Relaxed structures: Fm-3m CaF2(111) on P4/nmm SnO(001)

6 cells of CaF2(111) on 5 of SnO(001), with [10-1] along [100]; the film is strained by −1.1% and −4.8% in the plane and +3.2% along its normal. The learned potential PET-MAD placed the film on the substrate, for up to three pairs of terminations. DFT then relaxed up to 6 Å on each side of the interface, with the rest of the substrate held and the rest of the film rigid, and the same atoms of each slab alone.

The interface (36 Ca, 72 F, 50 O and 50 Sn atoms), relaxed in r2SCAN+rVV10:
208
Lattice="3.7972 0 0 0 18.9861 0 0 0 56" pbc="T T F"
Sn 3.792 1.901 6.738
Sn 3.792 5.698 6.738
Sn 3.792 9.496 6.738
Sn 3.792 13.293 6.738
Sn 3.792 17.09 6.738
O 3.792 0.004 7.9
O 1.893 1.902 7.9
O 3.792 3.801 7.9
O 1.893 5.699 7.9
O 3.792 7.598 7.9
O 1.893 9.496 7.9
O 3.792 11.395 7.9
O 1.893 13.294 7.9
O 3.792 15.192 7.9
O 1.893 17.091 7.9
Sn 1.894 0.003 9.053
Sn 1.894 3.8 9.053
Sn 1.894 7.598 9.053
Sn 1.894 11.395 9.053
Sn 1.894 15.192 9.053
Sn 0 1.899 11.644
Sn 0 5.696 11.644
Sn 0 9.493 11.644
Sn 0 13.29 11.644
Sn 0 17.087 11.644
O 0 0 12.796
O 1.899 1.899 12.796
O 0 3.797 12.796
O 1.899 5.696 12.796
O 0 7.594 12.796
O 1.899 9.493 12.796
O 0 11.392 12.796
O 1.899 13.29 12.796
O 0 15.189 12.796
O 1.899 17.087 12.796
Sn 1.899 0 13.947
Sn 1.899 3.797 13.947
Sn 1.899 7.594 13.947
Sn 1.899 11.392 13.947
Sn 1.899 15.189 13.947
Sn 0 1.899 16.415
Sn 0 5.696 16.415
Sn 0 9.493 16.415
Sn 0 13.29 16.415
Sn 0 17.087 16.415
O 0 0 17.566
O 1.899 1.899 17.566
O 0 3.797 17.566
O 1.899 5.696 17.566
O 0 7.594 17.566
O 1.899 9.493 17.566
O 0 11.392 17.566
O 1.899 13.29 17.566
O 0 15.189 17.566
O 1.899 17.087 17.566
Sn 1.899 0 18.718
Sn 1.899 3.797 18.718
Sn 1.899 7.594 18.718
Sn 1.899 11.392 18.718
Sn 1.899 15.189 18.718
Sn 0 1.899 21.185
Sn 0 5.696 21.185
Sn 0 9.493 21.185
Sn 0 13.29 21.185
Sn 0 17.087 21.185
O 0 0 22.337
O 1.899 1.899 22.337
O 0 3.797 22.337
O 1.899 5.696 22.337
O 0 7.594 22.337
O 1.899 9.493 22.337
O 0 11.392 22.337
O 1.899 13.29 22.337
O 0 15.189 22.337
O 1.899 17.087 22.337
Sn 1.899 0 23.489
Sn 1.899 3.797 23.489
Sn 1.899 7.594 23.489
Sn 1.899 11.392 23.489
Sn 1.899 15.189 23.489
Sn 0 1.918 25.97
Sn 3.796 5.704 25.982
Sn 0.005 9.492 25.961
Sn 3.795 13.276 25.991
Sn 0.005 17.072 25.964
O 0.013 0.001 27.09
O 1.898 1.918 27.121
O 3.787 3.808 27.137
O 1.898 5.709 27.133
O 0.006 7.602 27.122
O 1.903 9.491 27.099
O 0.002 11.378 27.133
O 1.898 13.272 27.148
O 3.791 15.179 27.131
O 1.902 17.077 27.112
Sn 1.918 0.002 28.25
Sn 1.884 3.813 28.288
Sn 1.907 7.614 28.28
Sn 1.902 11.361 28.286
Sn 1.888 15.183 28.286
F 3.21 9.508 31.334
F 3.215 3.133 31.407
F 1.267 6.313 31.382
F 1.273 12.724 31.393
F 3.213 15.866 31.425
F 1.263 0.015 31.488
Ca 1.299 4.21 32.235
Ca 3.18 7.39 32.215
Ca 1.3 10.568 32.191
Ca 3.179 1.055 32.312
Ca 3.185 13.74 32.263
Ca 1.297 16.886 32.295
F 1.29 8.441 33.042
F 3.19 11.594 33.049
F 1.291 2.11 33.123
F 3.188 5.26 33.065
F 1.294 14.765 33.11
F 3.186 17.914 33.134
F 1.291 4.273 34.628
F 3.189 7.433 34.597
F 1.292 10.592 34.598
F 3.19 13.747 34.63
F 3.189 1.099 34.66
F 1.29 16.914 34.662
Ca 1.29 8.471 35.44
Ca 3.191 11.623 35.447
Ca 1.29 2.15 35.479
Ca 3.189 5.312 35.45
Ca 1.291 14.787 35.476
Ca 3.189 17.958 35.487
F 1.29 0.019 36.307
F 3.189 3.193 36.299
F 1.291 6.355 36.286
F 3.19 9.505 36.283
F 1.292 12.659 36.292
F 3.189 15.826 36.305
F 1.291 2.176 37.851
F 3.19 5.341 37.851
F 1.291 8.505 37.851
F 3.19 11.669 37.851
F 1.291 14.834 37.851
F 3.19 17.998 37.851
Ca 1.291 0.05 38.686
Ca 3.19 3.214 38.686
Ca 1.291 6.378 38.686
Ca 3.19 9.543 38.686
Ca 1.291 12.707 38.686
Ca 3.19 15.871 38.686
F 3.19 1.087 39.519
F 1.291 4.252 39.519
F 3.19 7.416 39.519
F 1.291 10.581 39.519
F 3.19 13.745 39.519
F 1.291 16.909 39.519
F 1.291 0.067 41.084
F 3.19 3.231 41.084
F 1.291 6.396 41.084
F 3.19 9.56 41.084
F 1.291 12.724 41.084
F 3.19 15.889 41.084
Ca 3.19 1.104 41.919
Ca 1.291 4.269 41.919
Ca 3.19 7.433 41.919
Ca 1.291 10.598 41.919
Ca 3.19 13.762 41.919
Ca 1.291 16.926 41.919
F 1.291 2.142 42.753
F 3.19 5.307 42.753
F 1.291 8.471 42.753
F 3.19 11.635 42.753
F 1.291 14.8 42.753
F 3.19 17.964 42.753
F 3.19 1.146 44.318
F 1.291 4.31 44.318
F 3.19 7.475 44.318
F 1.291 10.639 44.318
F 3.19 13.803 44.318
F 1.291 16.968 44.318
Ca 1.286 2.184 45.16
Ca 3.185 5.349 45.16
Ca 1.286 8.513 45.16
Ca 3.185 11.678 45.16
Ca 1.286 14.842 45.16
Ca 3.185 18.006 45.16
F 1.292 0.057 45.991
F 3.191 3.222 45.991
F 1.292 6.386 45.991
F 3.191 9.55 45.991
F 1.292 12.715 45.991
F 3.191 15.879 45.991
F 1.294 2.22 47.534
F 3.193 5.385 47.534
F 1.294 8.549 47.534
F 3.193 11.713 47.534
F 1.294 14.878 47.534
F 3.193 18.042 47.534
Ca 1.293 0.093 48.38
Ca 3.191 3.257 48.38
Ca 1.293 6.422 48.38
Ca 3.191 9.586 48.38
Ca 1.293 12.75 48.38
Ca 3.191 15.915 48.38
F 3.194 1.145 49.246
F 1.295 4.309 49.246
F 3.194 7.474 49.246
F 1.295 10.638 49.246
F 3.194 13.803 49.246
F 1.295 16.967 49.246

The strained slab of Fm-3m CaF2(111) alone (36 Ca and 72 F atoms), relaxed in r2SCAN+rVV10:
108
Lattice="3.7972 0 0 0 18.9861 0 0 0 32" pbc="T T F"
F 1.296 0.01 7.082
F 3.194 3.175 7.083
F 1.296 6.339 7.082
F 3.194 9.503 7.082
F 1.295 12.668 7.082
F 3.194 15.832 7.082
Ca 3.194 1.059 7.938
Ca 1.295 4.223 7.939
Ca 3.194 7.388 7.938
Ca 1.295 10.552 7.938
Ca 3.194 13.717 7.938
Ca 1.295 16.881 7.938
F 1.295 2.098 8.776
F 3.194 5.262 8.776
F 1.295 8.427 8.775
F 3.194 11.591 8.775
F 1.295 14.755 8.775
F 3.194 17.919 8.775
F 3.193 1.095 10.318
F 1.295 4.259 10.318
F 3.193 7.424 10.319
F 1.295 10.588 10.318
F 3.193 13.752 10.318
F 1.295 16.917 10.318
Ca 1.295 2.135 11.154
Ca 3.193 5.3 11.154
Ca 1.295 8.464 11.154
Ca 3.193 11.628 11.154
Ca 1.295 14.793 11.154
Ca 3.193 17.957 11.154
F 1.295 0.011 11.988
F 3.193 3.176 11.988
F 1.295 6.34 11.988
F 3.193 9.505 11.988
F 1.295 12.669 11.988
F 3.193 15.833 11.988
F 1.294 2.174 13.546
F 3.193 5.338 13.546
F 1.294 8.502 13.546
F 3.193 11.667 13.546
F 1.294 14.831 13.546
F 3.193 17.996 13.546
Ca 1.294 0.047 14.381
Ca 3.193 3.211 14.381
Ca 1.294 6.376 14.381
Ca 3.193 9.54 14.381
Ca 1.294 12.704 14.381
Ca 3.193 15.869 14.381
F 3.193 1.085 15.215
F 1.294 4.249 15.215
F 3.193 7.414 15.215
F 1.294 10.578 15.215
F 3.193 13.742 15.215
F 1.294 16.907 15.215
F 1.294 0.064 16.78
F 3.193 3.229 16.78
F 1.294 6.393 16.78
F 3.193 9.557 16.78
F 1.294 12.722 16.78
F 3.193 15.886 16.78
Ca 3.193 1.102 17.615
Ca 1.294 4.266 17.615
Ca 3.193 7.43 17.615
Ca 1.294 10.595 17.615
Ca 3.193 13.759 17.615
Ca 1.294 16.924 17.615
F 1.294 2.14 18.448
F 3.193 5.304 18.448
F 1.294 8.468 18.448
F 3.193 11.633 18.448
F 1.294 14.797 18.448
F 3.193 17.961 18.448
F 3.193 1.143 20.013
F 1.294 4.308 20.013
F 3.193 7.472 20.013
F 1.294 10.636 20.013
F 3.193 13.801 20.013
F 1.294 16.965 20.013
Ca 1.289 2.182 20.855
Ca 3.188 5.346 20.855
Ca 1.289 8.511 20.855
Ca 3.188 11.675 20.855
Ca 1.289 14.839 20.855
Ca 3.188 18.004 20.855
F 1.295 0.055 21.686
F 3.193 3.219 21.686
F 1.295 6.383 21.686
F 3.193 9.548 21.686
F 1.295 12.712 21.686
F 3.193 15.876 21.686
F 1.297 2.218 23.229
F 3.196 5.382 23.229
F 1.297 8.546 23.229
F 3.196 11.711 23.229
F 1.297 14.875 23.229
F 3.196 18.04 23.229
Ca 1.296 0.09 24.075
Ca 3.194 3.255 24.075
Ca 1.296 6.419 24.075
Ca 3.194 9.583 24.075
Ca 1.296 12.748 24.075
Ca 3.194 15.912 24.075
F 3.197 1.142 24.942
F 1.298 4.307 24.942
F 3.197 7.471 24.942
F 1.298 10.636 24.942
F 3.197 13.8 24.942
F 1.298 16.964 24.942
